Relaxed structures: I-4 ZnIn2Te4(100) on Pm-3m BaZrO3(100)

1 cell of ZnIn2Te4(100) on 4 of BaZrO3(100), with [010] along [011]; the film is strained by −3.6% and −4.2% in the plane and +3.9% along its normal. The learned potential PET-MAD placed the film on the substrate, for up to three pairs of terminations. DFT then relaxed up to 6 Å on each side of the interface, with the rest of the substrate held and the rest of the film rigid, and the same atoms of each slab alone.

The interface (20 Ba, 16 In, 60 O, 32 Te, 8 Zn and 20 Zr atoms), relaxed in r2SCAN+rVV10:
156
Lattice="4.1947 4.1947 0 -8.3894 8.3894 0 0 0 61.44" pbc="T T F"
O 0.002 2.095 6.872
O -2.094 4.192 6.873
O 2.101 4.192 6.873
O -4.192 6.289 6.872
Zr -2.099 6.288 6.899
O 0.002 6.289 6.872
Zr 2.095 6.288 6.899
O -6.289 8.387 6.873
O -2.094 8.387 6.873
Zr -6.294 10.483 6.899
O -4.192 10.484 6.872
Zr -2.099 10.483 6.899
Ba -0.002 4.192 8.806
Ba 4.193 4.192 8.806
Ba -4.197 8.387 8.806
Ba -0.002 8.387 8.806
O -2.095 2.096 8.882
O -6.29 6.29 8.882
O -2.095 6.29 8.882
O -6.29 10.485 8.882
O 0.001 2.095 10.993
Zr 2.095 2.096 11.002
O -2.094 4.194 10.994
O 2.1 4.194 10.994
O -4.193 6.289 10.993
Zr -2.1 6.291 11.002
O 0.001 6.289 10.993
Zr 2.095 6.291 11.002
O -6.289 8.388 10.994
O -2.094 8.388 10.994
O -4.193 10.484 10.993
Zr -2.1 10.486 11.002
Ba 0 0 13.077
O -2.097 2.097 13.077
O 2.097 2.097 13.077
Ba -4.195 4.195 13.077
Ba 0 4.195 13.077
O -6.292 6.292 13.077
O -2.097 6.292 13.077
Ba -4.195 8.389 13.077
Zr -2.097 2.097 15.174
O 0 2.097 15.174
Zr 2.097 2.097 15.174
O -2.097 4.195 15.174
O 2.097 4.195 15.174
Zr -6.292 6.292 15.174
O -4.195 6.292 15.174
Zr -2.097 6.292 15.174
O 0 6.292 15.174
O -6.292 8.389 15.174
O -2.097 8.389 15.174
O -4.195 10.487 15.174
Ba 0 0 17.272
O -2.097 2.097 17.272
O 2.097 2.097 17.272
Ba -4.195 4.195 17.272
Ba 0 4.195 17.272
O -6.292 6.292 17.272
O -2.097 6.292 17.272
Ba -4.195 8.389 17.272
Zr -2.097 2.097 19.369
O 0 2.097 19.369
Zr 2.097 2.097 19.369
O -2.097 4.195 19.369
O 2.097 4.195 19.369
Zr -6.292 6.292 19.369
O -4.195 6.292 19.369
Zr -2.097 6.292 19.369
O 0 6.292 19.369
O -6.292 8.389 19.369
O -2.097 8.389 19.369
O -4.195 10.487 19.369
Ba -4.195 4.2 21.437
Ba 0.001 4.197 21.434
O -2.104 6.303 21.445
Ba -8.378 8.383 21.443
Ba -4.184 8.381 21.441
O 2.091 2.125 21.489
O 2.123 6.265 21.468
O -2.121 10.48 21.457
O -2.266 4.187 23.538
O 0.004 6.099 23.493
O -4.181 6.446 23.522
O -6.446 8.396 23.533
Zr -2.082 2.102 23.591
O 0.003 2.277 23.644
Zr -6.273 6.285 23.604
Zr -2.07 6.282 23.581
O -1.923 8.387 23.583
O -4.191 10.318 23.634
Zr -6.274 10.488 23.61
O 2.293 4.191 23.651
Ba -4.125 8.28 25.537
Ba -4.147 4.222 25.553
Ba 0.043 4.281 25.572
O -2.111 6.269 25.615
O -6.205 6.362 25.628
O 1.855 6.351 25.628
Ba -8.259 8.367 25.577
O -6.372 10.397 25.697
Te -1.458 2.165 28.147
Te -5.476 10.394 28.089
In 0.715 2.11 29.881
Zn 1.636 6.243 30.442
In -4.015 10.537 30.445
Te -3.107 4.356 31.492
Te -3.193 8.116 31.608
Te 1.346 4.109 31.824
Te -7.425 8.523 31.94
In -0.991 4.194 33.337
Zn -5.19 8.367 33.322
In -1.022 8.389 33.342
Te -5.214 10.636 34.705
Te -1.129 1.849 34.849
Te -4.953 6.399 35.026
Te -1.183 6.27 35.164
In 1.078 2.09 36.542
Zn 1.065 6.291 36.534
In -3.107 10.474 36.524
Te -3.117 4.344 37.903
Te -3.226 8.141 38.047
Te 1.339 4.302 38.223
Te -7.475 8.367 38.362
In -1.009 4.182 39.722
Zn -5.227 8.388 39.731
In -1.02 8.383 39.739
Te -5.214 10.636 41.1
Te -1.129 1.849 41.245
Te -4.953 6.399 41.421
Te -1.183 6.27 41.56
In 1.078 2.09 42.937
Zn 1.065 6.291 42.929
In -3.107 10.474 42.919
Te -3.117 4.344 44.298
Te -3.226 8.141 44.442
Te 1.339 4.302 44.619
Te -7.475 8.367 44.757
In -1.009 4.182 46.117
Zn -5.227 8.388 46.127
In -1.02 8.383 46.135
Te -5.214 10.636 47.496
Te -1.129 1.849 47.64
Te -4.953 6.399 47.817
Te -1.183 6.27 47.955
In 1.078 2.079 49.312
Zn 1.081 6.287 49.329
In -3.115 10.458 49.314
Te -3.324 4.319 50.727
Te -3.07 8.12 50.828
Te 1.379 4.269 51.033
Te -7.491 8.379 51.15
In -1.071 4.787 52.176
Zn -5.195 7.828 52.239
In -1.089 8.488 52.868
Te -0.86 6.21 54.438
Te -5.329 6.541 54.383

The strained slab of I-4 ZnIn2Te4(100) alone (16 In, 32 Te and 8 Zn atoms), relaxed in r2SCAN+rVV10:
56
Lattice="4.1947 4.1947 0 -8.3894 8.3894 0 0 0 40.32" pbc="T T F"
Te -5.11 10.248 7.046
Te -1.264 2.191 7.103
In 0.996 2.131 8.589
Zn 1.646 6.213 9.244
In -3.691 10.518 9.301
Te -3.103 4.323 10.333
Te -3.174 8.064 10.461
Te 1.369 4.092 10.654
Te -7.413 8.564 10.751
In -0.974 4.159 12.152
Zn -5.199 8.34 12.16
In -0.986 8.35 12.187
Te -5.197 10.605 13.536
Te -1.111 1.817 13.681
Te -4.935 6.367 13.857
Te -1.165 6.238 13.995
In 1.096 2.059 15.373
Zn 1.083 6.259 15.365
In -3.089 10.443 15.355
Te -3.099 4.313 16.734
Te -3.208 8.109 16.878
Te 1.357 4.27 17.055
Te -7.457 8.336 17.193
In -0.992 4.151 18.553
Zn -5.209 8.357 18.563
In -1.002 8.351 18.571
Te -5.197 10.605 19.932
Te -1.111 1.817 20.076
Te -4.935 6.367 20.252
Te -1.165 6.238 20.391
In 1.096 2.059 21.768
Zn 1.083 6.259 21.761
In -3.089 10.443 21.751
Te -3.099 4.313 23.129
Te -3.208 8.109 23.274
Te 1.357 4.27 23.45
Te -7.457 8.336 23.589
In -0.992 4.151 24.948
Zn -5.209 8.357 24.958
In -1.002 8.351 24.966
Te -5.197 10.605 26.327
Te -1.111 1.817 26.471
Te -4.935 6.367 26.648
Te -1.165 6.238 26.786
In 1.096 2.047 28.144
In -3.097 10.426 28.146
Zn 1.099 6.255 28.16
Te -3.306 4.287 29.558
Te -3.052 8.088 29.659
Te 1.397 4.237 29.864
Te -7.473 8.348 29.982
In -1.053 4.755 31.007
Zn -5.177 7.796 31.07
In -1.071 8.456 31.699
Te -5.311 6.509 33.214
Te -0.842 6.179 33.27

The interface (20 Ba, 16 In, 60 O, 32 Te, 8 Zn and 20 Zr atoms), relaxed in r2SCAN+rVV10:
156
Lattice="4.1947 4.1947 0 -8.3894 8.3894 0 0 0 61.44" pbc="T T F"
O 2.089 2.092 6.911
O -2.106 6.287 6.911
O 2.089 6.287 6.911
O -2.106 10.481 6.911
Ba -4.188 4.197 7.061
Ba 0.007 4.197 7.061
Ba -8.383 8.392 7.061
Ba -4.188 8.392 7.061
Zr -2.097 2.097 8.952
O -0.001 2.091 8.978
Zr 2.098 2.097 8.952
O -2.1 4.192 8.978
O 2.095 4.192 8.978
Zr -6.291 6.291 8.952
O -4.196 6.285 8.978
Zr -2.097 6.291 8.952
O -0.001 6.285 8.978
O -6.294 8.387 8.978
O -2.099 8.387 8.978
O -4.196 10.48 8.978
Ba 0 -0.001 11.126
O 2.097 2.096 11.103
Ba -4.195 4.194 11.126
Ba 0 4.194 11.126
O -2.098 6.291 11.103
O 2.097 6.29 11.103
Ba -4.194 8.389 11.126
O -2.098 10.485 11.103
Zr -2.097 2.097 13.192
O 0 2.097 13.192
Zr 2.097 2.097 13.192
O -2.097 4.195 13.192
O 2.097 4.195 13.192
Zr -6.292 6.292 13.192
O -4.195 6.292 13.192
Zr -2.097 6.292 13.192
O 0 6.292 13.192
O -6.292 8.389 13.192
O -2.097 8.389 13.192
O -4.195 10.487 13.192
Ba 0 0 15.29
O -2.097 2.097 15.29
O 2.097 2.097 15.29
Ba -4.195 4.195 15.29
Ba 0 4.195 15.29
O -6.292 6.292 15.29
O -2.097 6.292 15.29
Ba -4.195 8.389 15.29
Zr -2.097 2.097 17.387
O 0 2.097 17.387
Zr 2.097 2.097 17.387
O -2.097 4.195 17.387
O 2.097 4.195 17.387
Zr -6.292 6.292 17.387
O -4.195 6.292 17.387
Zr -2.097 6.292 17.387
O 0 6.292 17.387
O -6.292 8.389 17.387
O -2.097 8.389 17.387
O -4.195 10.487 17.387
Ba 0 0 19.484
O -2.097 2.097 19.484
O 2.097 2.097 19.484
Ba -4.195 4.195 19.484
Ba 0 4.195 19.484
O -6.292 6.292 19.484
O -2.097 6.292 19.484
Ba -4.195 8.389 19.484
O -6.3 8.395 21.535
O -0.002 2.094 21.583
Zr 2.093 2.096 21.553
O -2.09 4.186 21.561
O 2.098 4.19 21.564
Zr -6.289 6.296 21.566
O -4.194 6.291 21.561
Zr -2.095 6.289 21.57
O 0 6.293 21.563
Zr 2.093 6.287 21.56
O -2.101 8.391 21.601
O -4.196 10.483 21.579
Ba -4.174 4.203 23.74
O -2.1 6.222 23.681
O 2.078 6.255 23.688
O -6.279 6.397 23.678
Ba -4.194 8.396 23.718
O -6.292 10.47 23.685
Ba -4.193 12.571 23.733
Ba -0.03 4.184 23.751
O -2.091 8.401 25.427
O -2.109 4.183 25.633
O -0.008 2.085 25.677
O 2.081 4.172 25.72
Zr 2.09 6.219 25.677
Zr -6.291 6.32 25.676
O -4.191 6.296 25.725
O -0.008 6.294 25.722
Zr -2.102 6.359 25.684
O -6.3 8.388 25.728
Zr -6.293 10.462 25.659
O -4.195 10.474 25.683
Te -1.855 4.184 28.15
Te -2.232 8.499 28.442
In -4.088 4.273 29.872
In -0.639 4.304 30.624
Zn -3.512 8.412 30.615
Te -4.072 10.719 31.64
Te 0.05 1.855 31.761
Te -3.802 6.257 31.945
Te 0.036 6.55 32.038
Zn -1.962 2.115 33.462
In -6.135 6.33 33.461
In -6.164 10.526 33.488
Te -1.966 4.386 34.843
Te -2.075 8.182 34.987
Te 2.49 4.343 35.163
Te -6.324 8.409 35.302
In -4.063 4.229 36.679
In 0.142 4.224 36.661
Zn -4.076 8.43 36.671
Te -4.063 10.678 38.04
Te 0.022 1.89 38.185
Te -3.802 6.44 38.361
Te -0.032 6.311 38.499
Zn -1.979 2.138 39.869
In -6.151 6.321 39.859
In -6.161 10.521 39.877
Te -1.966 4.386 41.238
Te -2.075 8.182 41.382
Te 2.49 4.343 41.559
Te -6.324 8.409 41.697
In -4.063 4.229 43.075
In 0.142 4.224 43.057
Zn -4.076 8.43 43.067
Te -4.063 10.678 44.436
Te 0.022 1.89 44.58
Te -3.802 6.44 44.756
Te -0.032 6.311 44.895
Zn -1.979 2.138 46.264
In -6.151 6.321 46.255
In -6.161 10.521 46.272
Te -1.966 4.386 47.633
Te -2.075 8.182 47.778
Te 2.49 4.343 47.954
Te -6.324 8.409 48.093
In -4.063 4.218 49.45
In 0.133 4.207 49.452
Zn -4.06 8.426 49.466
Te -4.27 10.652 50.864
Te 0.178 1.869 50.965
Te -3.762 6.407 51.171
Te -0.048 6.323 51.288
In -6.212 6.926 52.314
Zn 2.248 5.772 52.377
In 2.159 2.237 53.006
Te 2.114 4.485 54.52
Te -6.001 8.349 54.576
